Relaxed structures: Fm-3m Na2O(110) on Pnma MoO3(100)

2 cells of Na2O(110) on 3 of MoO3(100), with [1-10] along [001]; the film is strained by +1.3% and +1.0% in the plane and −0.6% along its normal. The learned potential PET-MAD placed the film on the substrate, for up to three pairs of terminations. DFT then relaxed up to 6 Å on each side of the interface, with the rest of the substrate held and the rest of the film rigid, and the same atoms of each slab alone.

The interface (18 Mo, 40 Na and 74 O atoms), relaxed in r2SCAN+rVV10:
132
Lattice="0 3.9015 0 -11.0606 0 0 0 0 53.76" pbc="T T F"
O -10.141 0.112 7.227
O -6.455 0.112 7.227
O -2.768 0.112 7.227
Mo -10.141 0.282 8.884
Mo -6.454 0.282 8.884
Mo -2.768 0.282 8.884
O -10.143 2.015 9.1
O -6.456 2.015 9.1
O -2.769 2.015 9.1
O -8.299 3.886 9.425
O -4.612 3.886 9.425
O -0.925 3.886 9.425
O -10.143 0.001 11.262
O -6.456 0.001 11.262
O -2.77 0.001 11.262
O -8.3 1.88 11.561
O -4.614 1.88 11.561
O -0.927 1.88 11.561
Mo -8.297 3.609 11.789
Mo -4.61 3.609 11.789
Mo -0.923 3.609 11.789
O -8.296 3.767 13.454
O -4.609 3.767 13.454
O -0.922 3.767 13.454
O -10.139 1.817 14.049
O -6.452 1.817 14.049
O -2.765 1.817 14.049
Mo -10.139 1.651 15.715
Mo -6.452 1.651 15.715
Mo -2.765 1.651 15.715
O -10.139 3.819 15.937
O -6.452 3.819 15.937
O -2.765 3.819 15.937
O -8.296 1.95 16.245
O -4.609 1.95 16.245
O -0.922 1.95 16.245
O -10.139 1.951 18.066
O -6.452 1.951 18.066
O -2.765 1.951 18.066
O -8.296 0.082 18.374
O -4.609 0.082 18.374
O -0.922 0.082 18.374
Mo -8.296 2.25 18.596
Mo -4.609 2.25 18.596
Mo -0.922 2.25 18.596
O -8.296 2.085 20.262
O -4.609 2.085 20.262
O -0.922 2.085 20.262
O -10.139 0.134 20.857
O -6.452 0.134 20.857
O -2.765 0.134 20.857
Mo -10.125 0.314 22.52
Mo -6.453 0.298 22.519
Mo -2.776 0.31 22.518
O -10.112 2.042 22.718
O -2.787 2.04 22.722
O -6.453 2.033 22.754
O -0.92 0.025 23.012
O -8.27 0.017 23.096
O -4.632 0.028 23.094
O -2.74 0.006 24.805
O -10.147 3.896 24.79
O -6.471 0.007 25.077
O -0.906 1.896 25.152
O -8.33 1.92 25.262
O -4.6 1.955 25.251
Mo -0.923 3.652 25.329
Mo -4.577 0.162 25.449
Mo -8.325 3.687 25.446
O -0.923 3.832 27.013
O -4.305 0.007 27.118
O -8.579 3.843 27.128
Na -10.543 0.014 28.928
Na -2.09 0.017 29.057
Na -7.598 0.021 29.208
Na -5.032 0.015 29.264
O -0.767 1.962 29.434
O -6.305 1.968 29.514
O -9.043 0.019 31.145
O -3.53 0.018 31.147
Na -10.403 1.969 31.131
Na -7.71 1.971 31.231
Na -4.872 1.968 31.232
Na -2.163 1.969 31.168
Na -10.442 0.019 33.07
Na -7.659 0.02 33.107
Na -4.909 0.019 33.11
Na -2.126 0.019 33.081
O -0.755 1.97 33.121
O -6.284 1.97 33.15
O -9.048 0.019 35.032
O -3.518 0.019 35.032
Na -10.428 1.97 35.034
Na -7.67 1.97 35.034
Na -4.898 1.97 35.034
Na -2.14 1.97 35.034
Na -10.435 0.02 36.953
Na -7.663 0.019 36.953
Na -4.905 0.02 36.953
Na -2.133 0.019 36.953
O -6.283 1.969 36.952
O -0.753 1.969 36.952
O -9.048 0.019 38.871
O -3.518 0.019 38.871
Na -10.428 1.97 38.873
Na -7.67 1.97 38.873
Na -4.898 1.97 38.873
Na -2.14 1.97 38.873
Na -10.435 0.02 40.792
Na -7.663 0.019 40.792
Na -4.905 0.02 40.792
Na -2.133 0.019 40.792
O -6.283 1.969 40.79
O -0.753 1.969 40.79
O -9.047 0.019 42.678
O -3.517 0.019 42.678
Na -10.421 1.97 42.697
Na -7.671 1.971 42.698
Na -4.891 1.97 42.697
Na -2.141 1.971 42.698
Na -10.444 0.021 44.596
Na -7.66 0.019 44.596
Na -4.913 0.021 44.596
Na -2.13 0.019 44.596
O -6.283 1.97 44.681
O -0.753 1.97 44.681
O -9.05 0.022 46.399
O -3.52 0.022 46.399
Na -10.314 1.974 46.551
Na -7.778 1.969 46.555
Na -4.784 1.974 46.551
Na -2.248 1.969 46.555

The strained slab of Fm-3m Na2O(110) alone (40 Na and 20 O atoms), relaxed in r2SCAN+rVV10:
60
Lattice="0 3.9015 0 -11.0606 0 0 0 0 30.72" pbc="T T F"
Na -10.534 0.022 6.722
Na -7.538 0.021 6.722
Na -5.003 0.018 6.717
Na -2.005 0.025 6.722
O -6.273 1.972 6.873
O -0.742 1.973 6.876
O -9.036 0.018 8.593
O -3.508 0.019 8.589
Na -10.409 1.971 8.68
Na -7.661 1.969 8.678
Na -4.88 1.971 8.676
Na -2.138 1.973 8.678
Na -10.431 0.021 10.578
Na -7.652 0.022 10.573
Na -4.902 0.021 10.578
Na -2.12 0.021 10.575
O -6.273 1.968 10.594
O -0.744 1.973 10.595
O -9.039 0.02 12.481
O -3.508 0.02 12.481
Na -10.419 1.972 12.482
Na -7.66 1.972 12.482
Na -4.888 1.972 12.482
Na -2.13 1.972 12.482
Na -10.425 0.021 14.402
Na -7.654 0.021 14.402
Na -4.895 0.021 14.402
Na -2.123 0.021 14.402
O -6.274 1.971 14.4
O -0.743 1.971 14.4
O -9.039 0.02 16.319
O -3.508 0.02 16.319
Na -10.419 1.972 16.321
Na -7.66 1.972 16.321
Na -4.888 1.972 16.321
Na -2.13 1.972 16.321
Na -10.425 0.021 18.24
Na -7.654 0.021 18.24
Na -4.895 0.021 18.24
Na -2.123 0.021 18.24
O -6.274 1.971 18.239
O -0.743 1.971 18.239
O -9.037 0.021 20.127
O -3.507 0.021 20.127
Na -10.411 1.972 20.146
Na -7.661 1.972 20.146
Na -4.881 1.972 20.146
Na -2.131 1.972 20.146
Na -10.434 0.022 22.044
Na -7.65 0.021 22.044
Na -4.904 0.022 22.044
Na -2.12 0.021 22.044
O -6.273 1.972 22.13
O -0.743 1.972 22.13
O -9.04 0.023 23.848
O -3.51 0.023 23.848
Na -10.305 1.975 24
Na -7.769 1.971 24.003
Na -4.774 1.975 24
Na -2.238 1.971 24.003
